Relaxed surfaces of NiMg4Cu4O9 (C2/m)

Miller indices refer to the conventional cell with roughly a = 27.5 Å, b = 4.1 Å, c = 3.1 Å, beta = 92.1°. A slab's termination, or an adsorbate's site, needn't be the most stable one. Unless it was free, the lattice is the bulk crystal's, which may come from another functional.

A (80-1) slab (24 Cu, 24 Mg, 6 Ni and 54 O atoms), relaxed in r2SCAN:
108
Lattice="8.1359 0 0 -2.0335 17.9485 0 0 0 19.8522" pbc="T T F"
O 0.001 7.986 7.317
O 4.069 7.986 7.317
O 0.002 15.951 7.314
O 4.07 15.951 7.314
O 0.002 0.017 7.388
O 4.07 0.017 7.388
Cu -0.001 9.927 7.364
Cu 4.067 9.927 7.364
O 2.036 10.005 7.366
O 6.104 10.005 7.366
Cu 0 17.883 7.393
Cu 4.068 17.883 7.393
Cu 2.038 11.908 7.531
Cu 6.106 11.908 7.531
Cu 0.004 1.908 7.601
Cu 4.071 1.908 7.601
Mg 2.035 7.976 7.558
Mg 6.103 7.976 7.558
Mg 2.036 15.949 7.577
Mg 6.104 15.949 7.577
O 2.035 5.925 7.696
O 6.103 5.925 7.696
Ni 0.002 5.983 7.693
Ni 4.07 5.983 7.693
O 0.002 11.849 7.716
O 4.069 11.849 7.716
O 2.036 13.848 7.653
O 6.104 13.848 7.653
Mg 0.002 13.918 7.665
Mg 4.07 13.918 7.665
O 2.035 1.862 7.783
O 6.103 1.862 7.783
O 0.002 3.846 7.816
O 4.07 3.846 7.816
Mg 2.036 3.925 7.831
Mg 6.104 3.925 7.831
O 0.001 6.03 9.71
O 4.069 6.03 9.71
O 2.037 8.035 9.667
O 6.105 8.035 9.667
O 0.002 13.949 9.729
O 4.07 13.949 9.729
O 2.037 15.942 9.673
O 6.105 15.942 9.673
Ni 0.002 3.932 9.926
O 2.036 3.932 9.926
Ni 4.07 3.932 9.926
O 6.103 3.932 9.926
Mg 2.035 6.018 9.889
Mg 6.103 6.018 9.889
Cu 0.001 7.975 9.859
Cu 4.069 7.975 9.859
Mg 0.002 11.885 9.912
Mg 4.07 11.885 9.912
Mg 2.036 13.928 9.94
Mg 6.104 13.928 9.94
Cu 0.002 15.881 9.898
Cu 4.069 15.881 9.898
Mg 2.036 1.846 9.963
Mg 6.104 1.846 9.963
Cu 2.036 9.932 9.954
Cu 6.104 9.932 9.954
Cu 2.037 17.838 9.993
Cu 6.104 17.838 9.993
O 0.002 1.835 10.142
O 4.07 1.835 10.142
O 2.036 11.864 10.124
O 6.103 11.864 10.124
O 0 9.871 10.18
O 4.068 9.871 10.18
O 0.001 17.778 10.185
O 4.069 17.778 10.185
Mg 2.035 3.939 12.021
Mg 6.103 3.939 12.021
O 0.001 4.019 12.036
O 4.069 4.019 12.036
O 2.036 6.003 12.069
O 6.104 6.003 12.069
O 2.036 13.964 12.136
O 6.104 13.964 12.136
Ni 0.002 1.882 12.159
O 2.036 1.939 12.156
Ni 4.069 1.882 12.159
O 6.104 1.939 12.156
Mg 2.036 11.895 12.187
Mg 6.104 11.895 12.187
O 0.002 11.965 12.199
O 4.07 11.965 12.199
Cu 0 5.957 12.251
Cu 4.068 5.957 12.251
Mg 0.002 9.864 12.275
Mg 4.07 9.864 12.275
Cu 0 13.905 12.322
Cu 4.068 13.905 12.322
Mg 0.002 17.837 12.294
Mg 4.07 17.837 12.294
O 0.001 7.847 12.464
O 4.069 7.847 12.464
Cu 2.038 7.93 12.459
Cu 6.106 7.93 12.459
O 2.035 9.862 12.538
O 6.103 9.862 12.538
O 0.001 15.808 12.486
O 4.069 15.808 12.486
Cu 2.038 15.886 12.489
Cu 6.106 15.886 12.489
O 2.036 17.827 12.535
O 6.104 17.827 12.535

A (80-1) slab with OH added as an adsorbate (24 Cu, 1 H, 24 Mg, 6 Ni and 55 O atoms, net moment 1 μB), relaxed in r2SCAN with the first 60 atoms held:
110
Lattice="8.1359 0 0 -2.0335 17.9485 0 0 0 19.8522" pbc="T T F"
O 0.002 0.017 6.138
O 4.07 0.017 6.138
O 0.001 7.986 6.067
O 4.069 7.986 6.067
Cu -0.001 9.927 6.114
Cu 4.067 9.927 6.114
O 2.036 10.005 6.116
O 6.104 10.005 6.116
O 0.002 15.951 6.064
O 4.07 15.951 6.064
Cu 0 17.883 6.143
Cu 4.068 17.883 6.143
Mg 2.035 7.976 6.308
Mg 6.103 7.976 6.308
Cu 2.038 11.908 6.281
Cu 6.106 11.908 6.281
Mg 2.036 15.949 6.327
Mg 6.104 15.949 6.327
Cu 0.004 1.908 6.351
Cu 4.071 1.908 6.351
O 2.035 5.925 6.446
O 6.103 5.925 6.446
Ni 0.002 5.983 6.443
Ni 4.07 5.983 6.443
O 2.036 13.848 6.403
O 6.104 13.848 6.403
Mg 0.002 13.918 6.415
Mg 4.07 13.918 6.415
O 2.035 1.862 6.533
O 6.103 1.862 6.533
O 0.002 11.849 6.466
O 4.069 11.849 6.466
O 0.002 3.846 6.566
O 4.07 3.846 6.566
Mg 2.036 3.925 6.581
Mg 6.104 3.925 6.581
O 2.037 8.035 8.417
O 6.105 8.035 8.417
O 2.037 15.942 8.423
O 6.105 15.942 8.423
O 0.001 6.03 8.46
O 4.069 6.03 8.46
O 0.002 13.949 8.479
O 4.07 13.949 8.479
Mg 2.035 6.018 8.639
Mg 6.103 6.018 8.639
Cu 0.001 7.975 8.609
Cu 4.069 7.975 8.609
Cu 0.002 15.881 8.648
Cu 4.069 15.881 8.648
Ni 0.002 3.932 8.676
O 2.036 3.932 8.676
Ni 4.07 3.932 8.676
O 6.103 3.932 8.676
Cu 2.036 9.932 8.704
Cu 6.104 9.932 8.704
Mg 0.002 11.885 8.662
Mg 4.07 11.885 8.662
Mg 2.036 13.928 8.69
Mg 6.104 13.928 8.69
Mg 2.037 1.852 8.723
Mg 6.103 1.853 8.723
Cu 6.106 17.84 8.734
Cu 2.037 17.833 8.776
O 0.002 1.834 8.893
O 0 9.872 8.93
O 4.068 9.872 8.931
O 2.036 11.865 8.872
O 6.103 11.865 8.873
O 0 17.776 8.922
O 4.071 17.776 8.921
O 4.07 1.823 9.026
O 4.069 4.053 10.711
O 2.056 1.937 10.843
O 6.084 1.937 10.845
Mg 2.044 3.943 10.802
Mg 6.094 3.943 10.803
O 0.001 4.005 10.793
O 2.032 6.007 10.816
O 6.106 6.007 10.817
Ni 0.001 1.89 10.906
Mg 2.035 11.895 10.936
Mg 6.104 11.897 10.936
O 0.001 11.969 10.947
O 4.071 11.968 10.947
O 2.036 13.962 10.884
O 6.104 13.971 10.883
Ni 4.068 1.939 10.981
Cu -0.001 5.953 11.003
Cu 4.066 5.968 10.992
Mg 0.002 9.864 11.026
Mg 4.07 9.866 11.028
Mg 0.006 17.843 11.032
Mg 4.068 17.843 11.029
Cu -0.002 13.907 11.072
Cu 4.069 13.907 11.071
O 0.002 7.846 11.21
Cu 2.038 7.934 11.213
O 4.069 7.854 11.221
Cu 6.108 7.933 11.213
O 0.003 15.813 11.231
O 4.07 15.813 11.231
Cu 2.04 15.881 11.232
Cu 6.108 15.896 11.233
O 2.036 17.815 11.239
O 2.034 9.867 11.286
O 6.104 9.867 11.286
O 6.105 17.844 11.272
O 4.066 2.234 12.758
H 4.061 1.357 13.158

A (80-1) slab with OH added as an adsorbate (24 Cu, 1 H, 24 Mg, 6 Ni and 55 O atoms), relaxed in r2SCAN with the first 60 atoms held:
110
Lattice="8.1359 0 0 -2.0335 17.9485 0 0 0 19.8522" pbc="T T F"
O 0.002 0.017 6.138
O 4.07 0.017 6.138
O 0.001 7.986 6.067
O 4.069 7.986 6.067
Cu -0.001 9.927 6.114
Cu 4.067 9.927 6.114
O 2.036 10.005 6.116
O 6.104 10.005 6.116
O 0.002 15.951 6.064
O 4.07 15.951 6.064
Cu 0 17.883 6.143
Cu 4.068 17.883 6.143
Mg 2.035 7.976 6.308
Mg 6.103 7.976 6.308
Cu 2.038 11.908 6.281
Cu 6.106 11.908 6.281
Mg 2.036 15.949 6.327
Mg 6.104 15.949 6.327
Cu 0.004 1.908 6.351
Cu 4.071 1.908 6.351
O 2.035 5.925 6.446
O 6.103 5.925 6.446
Ni 0.002 5.983 6.443
Ni 4.07 5.983 6.443
O 2.036 13.848 6.403
O 6.104 13.848 6.403
Mg 0.002 13.918 6.415
Mg 4.07 13.918 6.415
O 2.035 1.862 6.533
O 6.103 1.862 6.533
O 0.002 11.849 6.466
O 4.069 11.849 6.466
O 0.002 3.846 6.566
O 4.07 3.846 6.566
Mg 2.036 3.925 6.581
Mg 6.104 3.925 6.581
O 2.037 8.035 8.417
O 6.105 8.035 8.417
O 2.037 15.942 8.423
O 6.105 15.942 8.423
O 0.001 6.03 8.46
O 4.069 6.03 8.46
O 0.002 13.949 8.479
O 4.07 13.949 8.479
Mg 2.035 6.018 8.639
Mg 6.103 6.018 8.639
Cu 0.001 7.975 8.609
Cu 4.069 7.975 8.609
Cu 0.002 15.881 8.648
Cu 4.069 15.881 8.648
Ni 0.002 3.932 8.676
O 2.036 3.932 8.676
Ni 4.07 3.932 8.676
O 6.103 3.932 8.676
Cu 2.036 9.932 8.704
Cu 6.104 9.932 8.704
Mg 0.002 11.885 8.662
Mg 4.07 11.885 8.662
Mg 2.036 13.928 8.69
Mg 6.104 13.928 8.69
Mg 2.032 1.846 8.716
Mg 6.105 1.87 8.744
Cu 2.04 17.832 8.717
Cu 6.102 17.843 8.734
O 4.067 1.803 8.841
O 0.003 1.843 8.881
O 0.002 9.874 8.934
O 2.039 11.863 8.878
O 6.105 11.864 8.878
O -0.006 17.776 8.931
O 4.075 17.779 8.931
O 4.074 9.869 8.954
O 4.046 3.859 10.589
Mg 2.069 3.973 10.781
O -0.013 4.072 10.765
O 6.267 6.095 10.763
Ni -0.004 1.882 10.896
O 2.004 1.946 10.893
Ni 4.064 1.892 10.861
O 6.125 1.929 10.898
O 1.881 6.007 10.855
Mg 2.051 11.905 10.939
Mg 6.115 11.912 10.938
O 2.042 13.974 10.884
O 6.111 13.971 10.885
Mg 6.026 3.952 11.019
Cu 0.011 5.977 10.951
Mg 0.036 9.891 11.021
Mg 4.083 9.874 11.046
O 0.017 11.973 10.954
O 4.079 11.971 10.962
Mg 0.001 17.849 11.04
Mg 4.071 17.846 11.043
Cu 6.154 7.996 11.146
Cu 0.009 13.915 11.074
Cu 4.073 13.914 11.077
O 0.037 7.855 11.186
Cu 2.078 7.903 11.202
O 0.003 15.816 11.238
O 4.075 15.816 11.239
Cu 2.042 15.902 11.234
Cu 6.111 15.895 11.235
O 4.083 7.842 11.278
O 2.058 9.853 11.289
O 6.129 9.892 11.299
O 2.034 17.845 11.273
O 6.106 17.831 11.283
Cu 4.526 6.126 11.837
O 5.161 4.632 12.784
H 5.652 4.919 13.559

A (80-1) slab (24 Cu, 24 Mg, 6 Ni and 54 O atoms), relaxed in HSE06+D4 with the first 60 atoms held:
108
Lattice="8.1359 0 0 -2.0335 17.9485 0 0 0 19.8522" pbc="T T F"
O 0.002 0.017 6.138
O 4.07 0.017 6.138
O 0.001 7.986 6.067
O 4.069 7.986 6.067
Cu -0.001 9.927 6.114
Cu 4.067 9.927 6.114
O 2.036 10.005 6.116
O 6.104 10.005 6.116
O 0.002 15.951 6.064
O 4.07 15.951 6.064
Cu 0 17.883 6.143
Cu 4.068 17.883 6.143
Mg 2.035 7.976 6.308
Mg 6.103 7.976 6.308
Cu 2.038 11.908 6.281
Cu 6.106 11.908 6.281
Mg 2.036 15.949 6.327
Mg 6.104 15.949 6.327
Cu 0.004 1.908 6.351
Cu 4.071 1.908 6.351
O 2.035 5.925 6.446
O 6.103 5.925 6.446
Ni 0.002 5.983 6.443
Ni 4.07 5.983 6.443
O 2.036 13.848 6.403
O 6.104 13.848 6.403
Mg 0.002 13.918 6.415
Mg 4.07 13.918 6.415
O 2.035 1.862 6.533
O 6.103 1.862 6.533
O 0.002 11.849 6.466
O 4.069 11.849 6.466
O 0.002 3.846 6.566
O 4.07 3.846 6.566
Mg 2.036 3.925 6.581
Mg 6.104 3.925 6.581
O 2.037 8.035 8.417
O 6.105 8.035 8.417
O 2.037 15.942 8.423
O 6.105 15.942 8.423
O 0.001 6.03 8.46
O 4.069 6.03 8.46
O 0.002 13.949 8.479
O 4.07 13.949 8.479
Mg 2.035 6.018 8.639
Mg 6.103 6.018 8.639
Cu 0.001 7.975 8.609
Cu 4.069 7.975 8.609
Cu 0.002 15.881 8.648
Cu 4.069 15.881 8.648
Ni 0.002 3.932 8.676
O 2.036 3.932 8.676
Ni 4.07 3.932 8.676
O 6.103 3.932 8.676
Cu 2.036 9.932 8.704
Cu 6.104 9.932 8.704
Mg 0.002 11.885 8.662
Mg 4.07 11.885 8.662
Mg 2.036 13.928 8.69
Mg 6.104 13.928 8.69
Mg 2.035 1.853 8.695
Mg 6.103 1.853 8.695
Cu 2.036 17.841 8.706
Cu 6.104 17.841 8.706
O 2.036 11.865 8.846
O 6.104 11.865 8.846
O 0.001 1.831 8.854
O 4.069 1.831 8.854
O 0.001 9.873 8.901
O 4.068 9.873 8.901
O 0.001 17.785 8.89
O 4.068 17.785 8.89
Mg 2.035 3.939 10.744
Mg 6.103 3.939 10.744
O 0.001 4.023 10.791
O 4.069 4.023 10.791
O 2.036 6.005 10.79
O 6.104 6.005 10.79
O 2.036 13.959 10.849
O 6.104 13.959 10.849
Ni 0.001 1.887 10.881
O 2.035 1.941 10.886
Ni 4.069 1.887 10.881
O 6.103 1.941 10.886
Mg 2.036 11.895 10.892
Mg 6.104 11.895 10.892
O 0.002 11.963 10.92
O 4.07 11.963 10.92
Cu 0.001 5.96 10.96
Cu 4.069 5.96 10.96
Mg 0.002 9.877 10.98
Mg 4.069 9.877 10.98
Cu 0.001 13.902 11.017
Cu 4.069 13.902 11.017
Mg 0.002 17.843 10.982
Mg 4.07 17.843 10.982
O 0 7.859 11.149
Cu 2.037 7.938 11.145
O 4.068 7.859 11.149
Cu 6.105 7.938 11.145
O 2.035 9.872 11.223
O 6.103 9.872 11.223
O 0.001 15.811 11.159
O 4.069 15.811 11.159
Cu 2.037 15.886 11.17
Cu 6.105 15.886 11.17
O 2.036 17.816 11.213
O 6.104 17.816 11.213

A (80-1) slab with OH added as an adsorbate (24 Cu, 1 H, 24 Mg, 6 Ni and 55 O atoms, net moment 1 μB), relaxed in HSE06+D4 with the first 60 atoms held:
110
Lattice="8.1359 0 0 -2.0335 17.9485 0 0 0 19.8522" pbc="T T F"
O 0.002 0.017 6.138
O 4.07 0.017 6.138
O 0.001 7.986 6.067
O 4.069 7.986 6.067
Cu -0.001 9.927 6.114
Cu 4.067 9.927 6.114
O 2.036 10.005 6.116
O 6.104 10.005 6.116
O 0.002 15.951 6.064
O 4.07 15.951 6.064
Cu 0 17.883 6.143
Cu 4.068 17.883 6.143
Mg 2.035 7.976 6.308
Mg 6.103 7.976 6.308
Cu 2.038 11.908 6.281
Cu 6.106 11.908 6.281
Mg 2.036 15.949 6.327
Mg 6.104 15.949 6.327
Cu 0.004 1.908 6.351
Cu 4.071 1.908 6.351
O 2.035 5.925 6.446
O 6.103 5.925 6.446
Ni 0.002 5.983 6.443
Ni 4.07 5.983 6.443
O 2.036 13.848 6.403
O 6.104 13.848 6.403
Mg 0.002 13.918 6.415
Mg 4.07 13.918 6.415
O 2.035 1.862 6.533
O 6.103 1.862 6.533
O 0.002 11.849 6.466
O 4.069 11.849 6.466
O 0.002 3.846 6.566
O 4.07 3.846 6.566
Mg 2.036 3.925 6.581
Mg 6.104 3.925 6.581
O 2.037 8.035 8.417
O 6.105 8.035 8.417
O 2.037 15.942 8.423
O 6.105 15.942 8.423
O 0.001 6.03 8.46
O 4.069 6.03 8.46
O 0.002 13.949 8.479
O 4.07 13.949 8.479
Mg 2.035 6.018 8.639
Mg 6.103 6.018 8.639
Cu 0.001 7.975 8.609
Cu 4.069 7.975 8.609
Cu 0.002 15.881 8.648
Cu 4.069 15.881 8.648
Ni 0.002 3.932 8.676
O 2.036 3.932 8.676
Ni 4.07 3.932 8.676
O 6.103 3.932 8.676
Cu 2.036 9.932 8.704
Cu 6.104 9.932 8.704
Mg 0.002 11.885 8.662
Mg 4.07 11.885 8.662
Mg 2.036 13.928 8.69
Mg 6.104 13.928 8.69
Mg 2.035 1.859 8.707
Mg 6.103 1.859 8.707
Cu 2.036 17.834 8.749
Cu 6.104 17.841 8.701
O 2.036 11.867 8.846
O 6.104 11.867 8.847
O 0.002 1.83 8.862
O 0 9.874 8.901
O 4.069 9.874 8.901
O 0.001 17.784 8.878
O 4.068 17.783 8.879
O 4.069 1.824 9.001
O 4.069 4.057 10.715
O 2.08 1.935 10.82
O 6.059 1.935 10.82
Mg 2.049 3.943 10.769
Mg 6.089 3.943 10.769
O 0.001 3.999 10.8
O 2.028 6.007 10.791
O 6.111 6.007 10.791
Ni 0.001 1.894 10.881
Ni 4.069 1.933 10.945
Mg 2.035 11.893 10.893
Mg 6.104 11.894 10.893
O 0.001 11.965 10.919
O 4.071 11.964 10.92
O 2.036 13.955 10.852
O 6.104 13.964 10.851
Cu 0 5.954 10.965
Cu 4.069 5.971 10.952
Mg 0.001 9.875 10.981
Mg 4.07 9.876 10.983
Cu -0.002 13.902 11.019
Cu 4.071 13.902 11.019
Mg 0.006 17.843 10.971
Mg 4.065 17.844 10.972
O 0 7.857 11.147
Cu 2.035 7.938 11.151
O 4.068 7.864 11.153
Cu 6.107 7.938 11.151
O 2.034 9.873 11.222
O 6.104 9.873 11.222
O -0.004 15.813 11.158
O 4.072 15.813 11.158
Cu 2.037 15.875 11.166
Cu 6.105 15.893 11.171
O 2.036 17.795 11.176
O 6.104 17.836 11.207
O 4.069 2.179 12.717
H 4.066 1.291 13.086
